Relaxed structures: Li4SrSe2I2

In Li4SrSe2I2, every Sr atom was replaced by Ca, Ba or Pb. Each began in the structure of Li4SrSe2I2, and the atoms and the lattice relaxed within its symmetry.

Li4SrSe2I2 (P4/mmm), relaxed in PBE+D3 (CP2K):
{"group": "P4/mmm", "cell": {"a": 4.724, "c": 11.088}, "sites": [["I", "1a", 0, 0, 0], ["I", "1b", 0, 0, 0.5], ["Li", "4i", 0, 0.5, 0.1675], ["Se", "2h", 0.5, 0.5, 0.2337], ["Sr", "1d", 0.5, 0.5, 0.5]]}

Li4CaSe2I2 (P4/mmm), relaxed in PBE+D3 (CP2K):
{"group": "P4/mmm", "cell": {"a": 4.646, "c": 10.859}, "sites": [["Ca", "1d", 0.5, 0.5, 0.5], ["I", "1a", 0, 0, 0], ["I", "1b", 0, 0, 0.5], ["Li", "4i", 0, 0.5, 0.1737], ["Se", "2h", 0.5, 0.5, 0.2435]]}

Li4BaSe2I2 (P4/mmm), relaxed in PBEsol (Quantum ESPRESSO):
{"group": "P4/mmm", "cell": {"a": 4.793, "c": 11.398}, "sites": [["Ba", "1d", 0.5, 0.5, 0.5], ["I", "1a", 0, 0, 0], ["I", "1b", 0, 0, 0.5], ["Li", "4i", 0, 0.5, 0.161], ["Se", "2h", 0.5, 0.5, 0.2258]]}

Li4BaSe2I2 (P4/mmm), relaxed in PBE+D3 (CP2K):
{"group": "P4/mmm", "cell": {"a": 4.837, "c": 11.366}, "sites": [["Ba", "1d", 0.5, 0.5, 0.5], ["I", "1a", 0, 0, 0], ["I", "1b", 0, 0, 0.5], ["Li", "4i", 0, 0.5, 0.1601], ["Se", "2h", 0.5, 0.5, 0.2228]]}

Li4PbSe2I2 (P4/mmm), relaxed in PBE+D3 (CP2K):
{"group": "P4/mmm", "cell": {"a": 4.692, "c": 11.196}, "sites": [["I", "1a", 0, 0, 0], ["I", "1b", 0, 0, 0.5], ["Li", "4i", 0, 0.5, 0.1675], ["Pb", "1d", 0.5, 0.5, 0.5], ["Se", "2h", 0.5, 0.5, 0.2349]]}

Li4CaSe2I2 (P4/mmm), held on the lattice of Li4SrSe2I2, relaxed in PBEsol (Quantum ESPRESSO):
{"group": "P4/mmm", "cell": {"a": 4.683, "c": 11.252}, "sites": [["Ca", "1d", 0.5, 0.5, 0.5], ["I", "1a", 0, 0, 0], ["I", "1b", 0, 0, 0.5], ["Li", "4i", 0, 0.5, 0.1757], ["Se", "2h", 0.5, 0.5, 0.249]]}

Li4CaSe2I2 (P4/mmm), held on the lattice of Li4SrSe2I2, relaxed in PBE+D3 (CP2K):
{"group": "P4/mmm", "cell": {"a": 4.724, "c": 11.088}, "sites": [["Ca", "1d", 0.5, 0.5, 0.5], ["I", "1a", 0, 0, 0], ["I", "1b", 0, 0, 0.5], ["Li", "4i", 0, 0.5, 0.1767], ["Se", "2h", 0.5, 0.5, 0.2458]]}
